Relaxed surfaces of SmCo2Ge2 (I4/mmm)

Miller indices refer to the conventional cell with roughly a = 4.0 Å, c = 10.1 Å. A slab's termination, or an adsorbate's site, needn't be the most stable one. Unless it was free, the lattice is the bulk crystal's, which may come from another functional.

A (001) slab with C added as an adsorbate (CCo8Ge8Sm4, net moment 0.1 μB), relaxed in RPBE with the first 12 atoms held:
21
Lattice="0 5.7028 0 -5.8006 0 0 0 0 24.2914" pbc="T T F"
Ge 0 0 6.542
Ge -2.9 2.851 6.542
Co -4.35 1.426 7.703
Co -1.45 1.426 7.703
Co -4.35 4.277 7.703
Co -1.45 4.277 7.703
Ge -2.9 0 8.887
Ge 0 2.851 8.887
Sm 0 0 10.226
Sm -2.9 2.851 10.226
Ge -2.9 0 11.565
Ge 0 2.851 11.565
Co -4.283 4.212 12.73
Co -4.296 1.477 12.751
Co -1.484 1.458 12.77
Co -1.504 4.223 12.756
Ge -0.017 0.013 13.929
Ge -2.873 2.824 14.192
Sm -5.772 2.955 15.222
Sm -3.03 5.675 15.223
C -5.37 5.3 15.787

A (001) slab with C added as an adsorbate (CCo8Ge8Sm4, net moment 0.1 μB), relaxed in RPBE with the first 12 atoms held:
21
Lattice="0 5.7028 0 -5.8006 0 0 0 0 24.2914" pbc="T T F"
Ge 0 0 6.542
Ge -2.9 2.851 6.542
Co -4.35 1.426 7.703
Co -1.45 1.426 7.703
Co -4.35 4.277 7.703
Co -1.45 4.277 7.703
Ge -2.9 0 8.887
Ge 0 2.851 8.887
Sm 0 0 10.226
Sm -2.9 2.851 10.226
Ge -2.9 0 11.565
Ge 0 2.851 11.565
Co -4.422 1.353 12.745
Co -1.378 1.353 12.745
Co -4.407 4.332 12.759
Co -1.394 4.332 12.759
Ge -2.9 2.871 13.9
Ge 0 5.669 14.223
Sm -2.9 0.1 15.248
Sm 0 2.804 15.211
C -2.9 2.514 15.807

A (001) slab with CH3 added as an adsorbate (CCo8Ge8H3Sm4), relaxed in RPBE with the first 12 atoms held:
24
Lattice="0 5.7028 0 -5.8006 0 0 0 0 24.2914" pbc="T T F"
Sm -2.9 0 6.846
Sm 0 2.851 6.846
Ge 0 0 7.706
Ge -2.9 2.851 7.706
Co -4.35 1.426 9.023
Co -1.45 1.426 9.023
Co -4.35 4.277 9.023
Co -1.45 4.277 9.023
Ge -2.9 0 10.226
Ge 0 2.851 10.226
Sm 0 0 11.565
Sm -2.9 2.851 11.565
Ge -2.9 0.001 12.958
Ge -0.001 2.851 12.953
Co -4.365 1.415 14.126
Co -1.434 1.413 14.129
Co -4.363 4.286 14.124
Co -1.436 4.288 14.127
Ge -2.901 2.851 15.267
Ge -5.796 5.699 15.409
C -5.777 5.684 17.415
H -4.749 0.145 17.761
H -0.63 0.781 17.784
H -0.34 4.71 17.765

A (001) slab with CH3 added as an adsorbate (CCo8Ge8H3Sm4), relaxed in RPBE with the first 12 atoms held:
24
Lattice="0 5.7028 0 -5.8006 0 0 0 0 24.2914" pbc="T T F"
Ge 0 0 6.542
Ge -2.9 2.851 6.542
Co -4.35 1.426 7.703
Co -1.45 1.426 7.703
Co -4.35 4.277 7.703
Co -1.45 4.277 7.703
Ge -2.9 0 8.887
Ge 0 2.851 8.887
Sm 0 0 10.226
Sm -2.9 2.851 10.226
Ge -2.9 0 11.565
Ge 0 2.851 11.565
Co -4.352 1.423 12.708
Co -1.451 1.427 12.78
Co -4.354 4.28 12.774
Co -1.45 4.279 12.841
Ge -5.729 0.074 14.068
Ge -2.977 2.781 14.059
Sm -0.147 2.987 15.066
Sm -2.759 5.568 15.091
C -1.523 4.324 17.109
H -2.523 4.075 17.522
H -0.86 3.605 17.642
H -1.231 5.3 17.552
